Relaxed structures from a DFT study of interstitial N at the 1/2⟨110⟩ 60° dislocation in Al (Fm-3m)

They can include metastable forms and reference structures, such as a clean host or a free molecule. Learned potentials proposed many of the starting structures, and made any amorphous part.

The defect in the dipole's cell (Al630N), relaxed in PBEsol with the first 426 atoms held:
631
Lattice="43.3893 0 -0.7098 1.2841 27.7781 0.7352 0 0 8.5178" pbc="T T T"
Al 20.826 1.059 -0.305
Al 42.283 10.453 -0.291
Al 39.009 12.646 -0.262
Al 22.583 3.271 -0.233
Al 24.313 5.518 -0.17
Al 40.767 8.048 -0.192
Al 37.442 10.248 -0.186
Al 39.254 5.678 -0.104
Al 26.018 7.792 -0.125
Al 30.944 7.769 -0.119
Al 21.109 7.94 -0.125
Al 35.867 7.873 -0.133
Al 27.684 10.086 -0.096
Al 32.569 10.109 -0.125
Al 22.811 10.21 -0.08
Al 29.326 12.398 -0.084
Al 41.154 1.187 -0.003
Al 42.734 3.523 -0.03
Al 24.48 12.485 -0.044
Al 2.209 8.272 0.344
Al 3.698 10.674 0.251
Al 0.896 5.864 0.652
Al 2.873 1.386 0.794
Al 4.491 3.717 0.83
Al 44.328 24.488 0.819
Al 8.019 1.49 0.991
Al 42.991 15.171 1.014
Al 18.273 1.177 1.109
Al 13.153 1.408 1.09
Al 9.747 3.768 1.118
Al 6.125 5.994 1.135
Al 41.42 12.756 1.096
Al 20.053 3.373 1.179
Al 14.944 3.61 1.175
Al 21.814 5.596 1.242
Al 43.195 8.152 1.166
Al 39.868 10.345 1.187
Al 36.594 12.546 1.214
Al 36.758 5.592 1.316
Al 16.768 5.804 1.251
Al 41.759 5.77 1.322
Al 11.492 6.012 1.274
Al 28.48 7.762 1.299
Al 33.406 7.808 1.298
Al 23.559 7.853 1.292
Al 18.676 8.045 1.302
Al 38.322 7.954 1.264
Al 13.914 8.303 1.338
Al 25.244 10.131 1.331
Al 30.127 10.079 1.312
Al 35.008 10.167 1.269
Al 40.196 3.424 1.367
Al 9.278 8.399 1.398
Al 20.391 10.314 1.353
Al 15.6 10.571 1.396
Al 26.9 12.42 1.358
Al 22.07 12.585 1.393
Al 17.28 12.84 1.433
Al 23.725 14.857 1.426
Al 10.841 10.766 1.463
Al 12.485 13.056 1.479
Al 18.94 15.113 1.468
Al 14.131 15.335 1.505
Al 9.285 15.421 1.545
Al 20.624 17.385 1.509
Al 15.8 17.611 1.541
Al 2.543 26.828 1.519
Al 4.59 8.361 1.597
Al 6.091 10.733 1.584
Al 7.673 13.087 1.55
Al 4.438 15.35 1.617
Al 1.169 17.57 1.647
Al 6.042 17.709 1.586
Al 10.927 17.733 1.557
Al 2.744 19.945 1.594
Al 17.502 19.881 1.586
Al 12.593 20.028 1.586
Al 7.667 20.05 1.58
Al 19.306 22.127 1.638
Al 4.342 22.299 1.57
Al 14.298 22.302 1.631
Al 9.317 22.37 1.6
Al 5.97 24.639 1.578
Al 7.621 26.969 1.622
Al 2.851 12.971 1.67
Al 16.026 24.549 1.694
Al 10.992 24.67 1.651
Al 12.698 26.944 1.728
Al 1.298 10.569 1.763
Al 17.784 26.762 1.766
Al 1.9 3.621 2.147
Al 0.314 1.288 2.159
Al 3.465 5.945 2.217
Al 43.389 26.731 2.198
Al 5.437 1.463 2.298
Al 43.678 19.864 2.326
Al 7.12 3.751 2.441
Al 43.83 12.869 2.449
Al 42.132 17.473 2.403
Al 20.826 1.059 2.534
Al 15.714 1.298 2.523
Al 10.59 1.477 2.476
Al 42.283 10.453 2.548
Al 40.58 15.061 2.495
Al 22.583 3.271 2.606
Al 17.508 3.488 2.596
Al 12.357 3.721 2.583
Al 40.767 8.048 2.648
Al 39.009 12.646 2.577
Al 24.312 5.518 2.669
Al 19.304 5.694 2.663
Al 39.254 5.678 2.736
Al 14.176 5.92 2.684
Al 8.78 6.023 2.666
Al 26.018 7.792 2.714
Al 30.943 7.769 2.72
Al 21.109 7.94 2.714
Al 35.867 7.873 2.706
Al 16.274 8.166 2.736
Al 27.684 10.086 2.743
Al 32.569 10.109 2.714
Al 37.442 10.248 2.653
Al 41.154 1.187 2.837
Al 42.734 3.523 2.809
Al 11.592 8.408 2.785
Al 22.811 10.21 2.76
Al 17.988 10.436 2.791
Al 13.221 10.698 2.846
Al 29.326 12.398 2.756
Al 24.48 12.485 2.796
Al 19.672 12.708 2.832
Al 6.946 8.365 2.88
Al 8.466 10.761 2.934
Al 14.886 12.964 2.875
Al 10.078 13.096 2.929
Al 21.332 14.981 2.868
Al 16.541 15.235 2.907
Al 11.711 15.399 2.942
Al 18.22 17.507 2.947
Al 5.264 13.044 3.023
Al 6.861 15.402 2.995
Al 3.602 17.651 3.031
Al 8.484 17.739 2.988
Al 13.367 17.689 2.969
Al 19.935 19.776 2.998
Al 5.204 20.01 3.003
Al 15.051 19.967 3.008
Al 10.131 20.057 3.002
Al 1.852 22.226 2.984
Al 6.83 22.35 3.002
Al 11.806 22.353 3.037
Al 3.457 24.572 2.968
Al 8.481 24.676 3.034
Al 5.082 26.911 2.983
Al 3.698 10.674 3.091
Al 2.017 15.271 3.087
Al 16.796 22.224 3.058
Al 18.557 24.448 3.121
Al 13.506 24.626 3.097
Al 10.161 26.978 3.105
Al 2.209 8.272 3.184
Al 20.337 26.644 3.191
Al 15.237 26.868 3.173
Al 0.896 5.864 3.491
Al 2.873 1.386 3.633
Al 4.491 3.717 3.669
Al 44.328 24.488 3.658
Al 8.019 1.49 3.83
Al 18.273 1.177 3.948
Al 13.153 1.408 3.929
Al 41.42 12.756 3.935
Al 42.991 15.171 3.853
Al 20.053 3.373 4.018
Al 14.944 3.61 4.014
Al 9.747 3.768 3.958
Al 6.125 5.994 3.974
Al 43.195 8.152 4.005
Al 39.868 10.345 4.027
Al 21.814 5.596 4.082
Al 16.768 5.804 4.09
Al 11.492 6.012 4.114
Al 28.48 7.762 4.138
Al 33.406 7.808 4.137
Al 23.559 7.853 4.131
Al 18.676 8.045 4.142
Al 38.322 7.954 4.104
Al 35.008 10.167 4.108
Al 36.594 12.546 4.053
Al 40.196 3.424 4.206
Al 36.758 5.592 4.155
Al 41.759 5.77 4.161
Al 13.914 8.303 4.177
Al 9.278 8.399 4.238
Al 25.244 10.131 4.17
Al 30.127 10.079 4.152
Al 20.391 10.314 4.192
Al 15.6 10.571 4.235
Al 26.9 12.42 4.197
Al 22.07 12.585 4.233
Al 10.841 10.766 4.302
Al 17.28 12.84 4.272
Al 12.485 13.056 4.318
Al 23.725 14.857 4.265
Al 18.94 15.113 4.308
Al 14.131 15.335 4.344
Al 20.624 17.385 4.349
Al 4.59 8.361 4.436
Al 6.091 10.733 4.423
Al 7.673 13.087 4.389
Al 9.285 15.421 4.384
Al 15.8 17.611 4.38
Al 6.042 17.709 4.425
Al 10.927 17.733 4.397
Al 2.744 19.945 4.433
Al 17.502 19.881 4.426
Al 12.593 20.028 4.425
Al 7.667 20.05 4.419
Al 4.342 22.299 4.409
Al 9.317 22.37 4.44
Al 5.97 24.639 4.417
Al 2.543 26.828 4.358
Al 2.851 12.971 4.509
Al 4.438 15.35 4.456
Al 1.169 17.57 4.487
Al 19.306 22.127 4.477
Al 14.298 22.302 4.47
Al 16.026 24.549 4.533
Al 10.992 24.67 4.49
Al 7.621 26.969 4.461
Al 1.298 10.569 4.602
Al 17.784 26.762 4.605
Al 12.698 26.944 4.567
Al 0.314 1.288 4.998
Al 1.9 3.621 4.986
Al 43.389 26.731 5.037
Al 5.437 1.463 5.137
Al 3.465 5.945 5.056
Al 42.132 17.473 5.243
Al 43.678 19.864 5.165
Al 10.59 1.477 5.316
Al 7.12 3.751 5.281
Al 43.83 12.869 5.289
Al 40.58 15.061 5.334
Al 20.826 1.059 5.374
Al 15.714 1.298 5.362
Al 22.583 3.271 5.445
Al 17.508 3.488 5.436
Al 12.357 3.721 5.422
Al 42.283 10.453 5.387
Al 39.009 12.646 5.417
Al 24.312 5.518 5.508
Al 19.304 5.694 5.502
Al 14.176 5.92 5.523
Al 8.78 6.023 5.506
Al 35.867 7.873 5.545
Al 40.767 8.048 5.487
Al 37.442 10.248 5.493
Al 42.734 3.523 5.648
Al 39.254 5.678 5.575
Al 26.018 7.792 5.553
Al 30.944 7.769 5.56
Al 21.109 7.94 5.553
Al 16.274 8.166 5.576
Al 11.592 8.408 5.624
Al 27.684 10.086 5.582
Al 32.569 10.109 5.554
Al 22.811 10.21 5.599
Al 17.988 10.436 5.63
Al 29.326 12.398 5.595
Al 24.48 12.485 5.635
Al 41.154 1.187 5.676
Al 6.946 8.365 5.72
Al 13.221 10.698 5.685
Al 19.672 12.708 5.671
Al 14.886 12.964 5.714
Al 21.332 14.981 5.707
Al 16.541 15.235 5.746
Al 8.466 10.761 5.773
Al 10.078 13.096 5.768
Al 6.861 15.402 5.835
Al 11.711 15.399 5.781
Al 18.22 17.507 5.787
Al 8.484 17.739 5.827
Al 13.367 17.689 5.809
Al 19.935 19.776 5.837
Al 5.204 20.01 5.842
Al 15.051 19.967 5.847
Al 10.131 20.057 5.841
Al 1.852 22.226 5.823
Al 6.83 22.35 5.841
Al 3.457 24.572 5.807
Al 5.082 26.911 5.823
Al 3.698 10.674 5.93
Al 5.264 13.044 5.863
Al 2.017 15.271 5.926
Al 3.602 17.651 5.871
Al 16.796 22.224 5.897
Al 11.806 22.353 5.877
Al 13.506 24.626 5.936
Al 8.481 24.676 5.873
Al 10.161 26.978 5.945
Al 2.209 8.272 6.023
Al 18.557 24.448 5.96
Al 20.337 26.644 6.031
Al 15.237 26.868 6.012
Al 0.896 5.864 6.33
Al 2.873 1.386 6.472
Al 4.491 3.717 6.508
Al 44.328 24.488 6.497
Al 8.019 1.49 6.669
Al 42.991 15.171 6.692
Al 18.273 1.177 6.787
Al 13.153 1.408 6.769
Al 9.747 3.768 6.797
Al 6.125 5.994 6.814
Al 43.195 8.152 6.845
Al 41.42 12.756 6.775
Al 20.053 3.373 6.858
Al 14.944 3.61 6.853
Al 21.814 5.596 6.921
Al 16.768 5.804 6.929
Al 38.322 7.954 6.943
Al 35.008 10.167 6.948
Al 39.868 10.345 6.866
Al 36.594 12.546 6.893
Al 40.196 3.424 7.046
Al 36.758 5.592 6.995
Al 41.759 5.77 7
Al 11.493 6.012 6.953
Al 28.48 7.762 6.977
Al 33.406 7.808 6.976
Al 23.559 7.853 6.971
Al 18.676 8.045 6.981
Al 13.914 8.303 7.016
Al 25.244 10.131 7.01
Al 30.127 10.079 6.991
Al 20.391 10.314 7.032
Al 26.9 12.42 7.037
Al 9.278 8.399 7.077
Al 15.6 10.571 7.074
Al 10.841 10.766 7.142
Al 22.07 12.585 7.072
Al 17.28 12.84 7.112
Al 23.725 14.857 7.105
Al 18.94 15.113 7.147
Al 7.673 13.087 7.228
Al 12.485 13.056 7.157
Al 14.131 15.335 7.183
Al 9.285 15.421 7.223
Al 20.624 17.385 7.188
Al 15.8 17.611 7.219
Al 10.927 17.733 7.236
Al 4.342 22.299 7.248
Al 2.543 26.828 7.197
Al 4.59 8.361 7.275
Al 6.091 10.733 7.262
Al 2.851 12.971 7.348
Al 4.438 15.35 7.295
Al 1.169 17.57 7.326
Al 6.042 17.709 7.265
Al 2.744 19.945 7.273
Al 17.502 19.881 7.265
Al 12.593 20.028 7.264
Al 7.667 20.05 7.258
Al 19.306 22.127 7.316
Al 14.298 22.302 7.31
Al 9.317 22.37 7.279
Al 5.97 24.639 7.256
Al 10.992 24.67 7.33
Al 7.621 26.969 7.301
Al 1.298 10.569 7.442
Al 16.026 24.549 7.372
Al 17.784 26.762 7.445
Al 12.698 26.944 7.406
Al 0.314 1.288 7.838
Al 1.9 3.621 7.826
Al 3.465 5.945 7.895
Al 43.389 26.731 7.876
Al 5.437 1.463 7.977
Al 43.678 19.864 8.005
Al 7.12 3.751 8.12
Al 43.83 12.869 8.128
Al 42.132 17.473 8.082
Al 15.714 1.298 8.202
Al 10.59 1.477 8.155
Al 40.58 15.061 8.174
Al 17.508 3.488 8.275
Al 12.357 3.721 8.262
Al 19.304 5.694 8.341
Al 8.78 6.023 8.345
Al 14.176 5.92 8.362
Al 16.274 8.166 8.415
Al 11.592 8.408 8.464
Al 17.988 10.436 8.47
Al 13.221 10.698 8.524
Al 19.672 12.708 8.511
Al 21.332 14.981 8.546
Al 6.946 8.365 8.559
Al 8.466 10.761 8.613
Al 14.886 12.964 8.553
Al 10.078 13.096 8.607
Al 16.541 15.235 8.586
Al 11.711 15.399 8.621
Al 18.22 17.507 8.626
Al 13.367 17.689 8.648
Al 3.457 24.572 8.647
Al 5.264 13.044 8.702
Al 6.861 15.402 8.674
Al 3.602 17.651 8.71
Al 8.484 17.739 8.667
Al 19.935 19.776 8.677
Al 5.204 20.01 8.681
Al 15.051 19.967 8.687
Al 10.131 20.057 8.68
Al 1.852 22.226 8.663
Al 16.796 22.224 8.737
Al 6.83 22.35 8.681
Al 11.806 22.353 8.716
Al 8.481 24.676 8.713
Al 5.082 26.911 8.662
Al 2.017 15.271 8.766
Al 18.557 24.448 8.8
Al 13.506 24.626 8.776
Al 10.161 26.978 8.784
Al 20.337 26.644 8.87
Al 15.237 26.868 8.852
Al 25.901 0.887 -0.271
Al 30.984 0.866 -0.181
Al 27.617 3.154 -0.196
Al 34.175 12.463 -0.154
Al 36.07 0.993 -0.071
Al 32.641 3.181 -0.128
Al 37.674 3.33 -0.073
Al 29.295 5.451 -0.143
Al 34.268 5.523 -0.111
Al 30.941 14.721 -0.083
Al 26.126 14.764 -0.015
Al 29.349 19.381 0.074
Al 24.706 19.522 0.13
Al 27.073 21.815 0.195
Al 32.452 21.658 0.256
Al 28.826 24.063 0.344
Al 23.648 24.214 0.29
N 32.372 23.516 0.44
Al 25.445 26.419 0.373
Al 30.55 26.363 0.455
Al 34.159 24.116 0.592
Al 35.736 26.432 0.644
Al 40.848 26.63 0.748
Al 37.713 21.951 0.796
Al 39.269 24.297 0.767
Al 41.235 19.771 0.943
Al 42.745 22.14 0.853
Al 39.72 17.364 1.045
Al 23.37 0.956 1.127
Al 38.175 14.944 1.145
Al 36.414 19.535 1.136
Al 28.443 0.851 1.188
Al 25.102 3.198 1.2
Al 34.922 17.123 1.222
Al 33.531 0.91 1.297
Al 30.126 3.15 1.256
Al 35.154 3.251 1.323
Al 26.806 5.47 1.259
Al 31.781 5.47 1.293
Al 31.751 12.411 1.307
Al 33.35 14.763 1.284
Al 38.611 1.087 1.387
Al 28.534 14.719 1.375
Al 30.152 17.033 1.377
Al 25.396 17.128 1.46
Al 27.034 19.414 1.527
Al 31.663 19.422 1.459
Al 22.341 19.654 1.568
Al 29.719 21.751 1.648
Al 24.411 21.902 1.622
Al 26.23 24.106 1.721
Al 21.098 24.334 1.705
Al 27.993 26.356 1.824
Al 22.889 26.526 1.779
Al 31.361 24.063 1.926
Al 35.135 21.868 2.034
Al 33.174 26.387 1.989
Al 36.719 24.2 2.137
Al 38.301 26.534 2.127
Al 41.801 24.392 2.221
Al 40.237 22.048 2.261
Al 38.81 19.663 2.432
Al 37.318 17.24 2.545
Al 25.904 0.885 2.569
Al 27.614 3.159 2.642
Al 35.764 14.84 2.638
Al 30.981 0.861 2.66
Al 32.638 3.182 2.709
Al 29.293 5.452 2.695
Al 34.268 5.52 2.726
Al 34.175 12.462 2.687
Al 32.529 17.066 2.728
Al 34.033 19.446 2.724
Al 36.069 0.994 2.766
Al 37.674 3.33 2.767
Al 30.941 14.719 2.758
Al 26.127 14.765 2.824
Al 27.774 17.049 2.845
Al 23.015 17.252 2.906
Al 29.346 19.39 2.934
Al 24.706 19.522 2.969
Al 27.066 21.811 3.037
Al 21.833 22.016 3.051
Al 23.652 24.216 3.127
Al 32.46 21.791 3.194
Al 28.803 24.056 3.188
Al 25.445 26.419 3.211
Al 30.574 26.337 3.301
Al 34.105 24.115 3.43
Al 35.744 26.441 3.487
Al 37.702 21.952 3.636
Al 39.262 24.293 3.609
Al 40.845 26.629 3.587
Al 42.745 22.139 3.692
Al 41.236 19.769 3.784
Al 39.722 17.363 3.884
Al 28.439 0.855 4.024
Al 23.368 0.956 3.966
Al 25.099 3.2 4.04
Al 38.174 14.946 3.984
Al 36.413 19.53 3.977
Al 33.53 0.916 4.139
Al 30.126 3.155 4.094
Al 26.806 5.469 4.098
Al 31.782 5.471 4.132
Al 31.752 12.41 4.146
Al 33.352 14.762 4.124
Al 34.92 17.133 4.058
Al 38.611 1.086 4.226
Al 35.154 3.247 4.162
Al 28.533 14.718 4.216
Al 30.153 17.038 4.219
Al 25.393 17.125 4.299
Al 31.676 19.427 4.29
Al 27.032 19.414 4.371
Al 22.341 19.654 4.407
Al 29.78 21.793 4.478
Al 24.402 21.903 4.461
Al 21.096 24.333 4.544
Al 26.223 24.108 4.561
Al 22.89 26.526 4.618
Al 31.483 24.069 4.687
Al 28.003 26.358 4.66
Al 33.166 26.377 4.808
Al 35.122 21.865 4.856
Al 36.701 24.194 4.975
Al 38.296 26.527 4.966
Al 40.238 22.046 5.1
Al 41.803 24.392 5.059
Al 38.814 19.662 5.27
Al 25.904 0.886 5.407
Al 37.32 17.238 5.382
Al 30.982 0.862 5.495
Al 27.613 3.159 5.482
Al 29.295 5.453 5.535
Al 34.176 12.462 5.527
Al 35.763 14.839 5.476
Al 36.069 0.994 5.609
Al 32.638 3.181 5.553
Al 37.673 3.331 5.606
Al 34.268 5.52 5.565
Al 30.941 14.721 5.597
Al 32.531 17.066 5.569
Al 34.04 19.444 5.564
Al 26.127 14.764 5.663
Al 27.774 17.049 5.684
Al 23.014 17.251 5.748
Al 29.35 19.404 5.762
Al 24.706 19.522 5.809
Al 27.063 21.814 5.876
Al 21.833 22.016 5.891
Al 32.463 21.801 5.953
Al 28.822 24.061 6.008
Al 23.65 24.215 5.968
Al 25.444 26.42 6.048
Al 30.579 26.343 6.134
Al 34.124 24.118 6.229
Al 35.749 26.443 6.319
Al 39.26 24.293 6.447
Al 40.844 26.628 6.426
Al 37.704 21.95 6.472
Al 42.746 22.139 6.532
Al 41.236 19.771 6.623
Al 39.72 17.365 6.724
Al 23.37 0.956 6.805
Al 38.175 14.945 6.824
Al 36.416 19.529 6.812
Al 28.44 0.851 6.859
Al 30.125 3.149 6.935
Al 25.102 3.199 6.879
Al 26.804 5.471 6.939
Al 34.923 17.124 6.898
Al 33.531 0.909 6.98
Al 35.156 3.25 7.002
Al 31.781 5.469 6.972
Al 31.751 12.412 6.986
Al 33.351 14.763 6.964
Al 38.61 1.086 7.065
Al 28.534 14.718 7.054
Al 30.152 17.036 7.053
Al 25.394 17.127 7.139
Al 31.682 19.423 7.115
Al 27.031 19.413 7.205
Al 22.34 19.654 7.246
Al 29.727 21.773 7.308
Al 24.408 21.902 7.301
Al 26.227 24.108 7.4
Al 21.098 24.333 7.383
Al 31.392 24.077 7.45
Al 27.997 26.356 7.499
Al 22.889 26.526 7.457
Al 33.175 26.392 7.631
Al 35.143 21.855 7.696
Al 36.71 24.194 7.813
Al 38.301 26.531 7.808
Al 40.236 22.048 7.937
Al 41.803 24.392 7.897
Al 38.811 19.663 8.11
Al 37.319 17.24 8.223
Al 35.764 14.838 8.315
Al 32.527 17.068 8.411
Al 34.045 19.421 8.4
Al 27.775 17.048 8.524
Al 23.015 17.251 8.587
Al 21.83 22.014 8.73
